Relaxed surfaces of OC5Hf6 (C2/m)

Miller indices refer to the conventional cell with roughly a = 5.7 Å, b = 9.8 Å, c = 5.7 Å, beta = 109.5°. A slab's termination, or an adsorbate's site, needn't be the most stable one. Unless it was free, the lattice is the bulk crystal's, which may come from another functional.

A (131) slab (25 C, 30 Hf and 5 O atoms), relaxed in r2SCAN:
60
Lattice="7.3143 0 0 2.9291 8.786 0 0 0 24.3522" pbc="T T F"
C 6.23 7.682 7.549
C 6.199 0.372 7.567
Hf 4.012 1.092 7.647
C 1.831 1.841 7.563
C 4.75 3.295 7.552
O 7.671 4.761 7.602
C 3.293 6.206 7.566
Hf 4.03 8.422 7.647
Hf 6.913 2.507 7.668
Hf 2.603 4.004 7.665
Hf 5.442 5.509 7.654
Hf 8.426 7.015 7.665
O 4.008 1.097 9.781
C 6.937 2.557 9.84
C 2.561 4.021 9.833
C 5.481 5.495 9.839
C 8.415 6.961 9.834
C 4.03 8.42 9.847
Hf 6.273 0.337 9.913
Hf 1.775 1.849 9.887
Hf 4.773 3.357 9.908
Hf 7.694 4.763 9.931
Hf 3.281 6.222 9.87
Hf 6.183 7.628 9.901
Hf 6.938 2.555 12.125
C 6.217 0.357 12.18
Hf 4.033 1.106 12.227
C 1.828 1.83 12.176
C 4.754 3.304 12.173
Hf 2.533 3.954 12.172
C 7.687 4.765 12.186
Hf 5.542 5.463 12.186
O 3.293 6.223 12.176
Hf 8.359 6.984 12.167
C 6.213 7.682 12.166
Hf 4.053 8.493 12.18
Hf 6.199 0.303 14.445
Hf 4.699 3.324 14.439
Hf 6.206 7.683 14.422
C 4.034 1.104 14.512
Hf 1.882 1.811 14.465
C 2.556 4.027 14.505
Hf 7.718 4.819 14.452
C 5.486 5.486 14.518
Hf 3.305 6.225 14.482
C 8.419 6.952 14.514
C 4.025 8.426 14.519
O 6.963 2.564 14.571
Hf 4.059 1.154 16.684
Hf 6.959 2.568 16.705
Hf 2.556 4.025 16.706
Hf 5.474 5.432 16.687
Hf 8.458 6.938 16.698
Hf 3.983 8.443 16.688
C 6.222 0.365 16.8
C 1.826 1.819 16.789
C 4.773 3.289 16.785
C 7.67 4.765 16.803
C 3.293 6.24 16.787
O 6.23 7.686 16.751

A (10-1) slab (25 C, 30 Hf and 5 O atoms), relaxed in r2SCAN:
60
Lattice="6.5398 0 0 0 9.8164 0 0 0 24.3976" pbc="T T F"
C 0.013 1.65 7.578
C 3.262 1.652 7.579
C 3.278 4.908 7.585
O 6.533 4.908 7.604
C 0.013 8.166 7.578
C 3.262 8.165 7.579
Hf 1.641 0 7.656
Hf 4.902 0 7.684
Hf 1.666 3.228 7.689
Hf 4.876 3.234 7.674
Hf 1.666 6.588 7.689
Hf 4.876 6.583 7.674
O 1.639 0 9.79
C 4.906 0 9.868
Hf 3.308 1.671 9.936
Hf 6.504 1.671 9.915
C 1.637 3.267 9.859
C 4.905 3.273 9.858
Hf 3.274 4.908 9.879
C 1.637 6.55 9.859
C 4.905 6.543 9.858
Hf 3.308 8.145 9.936
Hf 6.504 8.146 9.915
Hf 0.001 4.908 9.967
Hf 4.914 0 12.141
C 0.002 1.639 12.199
C 3.272 1.653 12.199
Hf 1.602 3.22 12.188
Hf 4.942 3.22 12.209
C 0.002 4.908 12.199
O 3.272 4.908 12.199
Hf 1.602 6.597 12.188
Hf 4.942 6.597 12.209
C 0.002 8.178 12.199
C 3.272 8.164 12.199
Hf 1.63 0 12.257
Hf 0.003 4.908 14.431
C 1.638 0 14.529
Hf 0.04 1.671 14.482
Hf 3.236 1.671 14.462
C 1.639 3.273 14.54
C 4.907 3.267 14.539
Hf 3.27 4.908 14.518
C 1.639 6.543 14.54
C 4.907 6.55 14.539
Hf 0.04 8.146 14.482
Hf 3.236 8.145 14.462
O 4.905 0 14.607
Hf 1.642 0 16.713
Hf 4.903 0 16.742
Hf 1.668 3.234 16.724
Hf 4.878 3.228 16.709
Hf 1.668 6.583 16.724
Hf 4.878 6.588 16.709
C 3.281 1.652 16.818
C 6.53 1.65 16.82
O 0.011 4.908 16.793
C 3.266 4.908 16.813
C 3.281 8.165 16.818
C 6.53 8.166 16.82
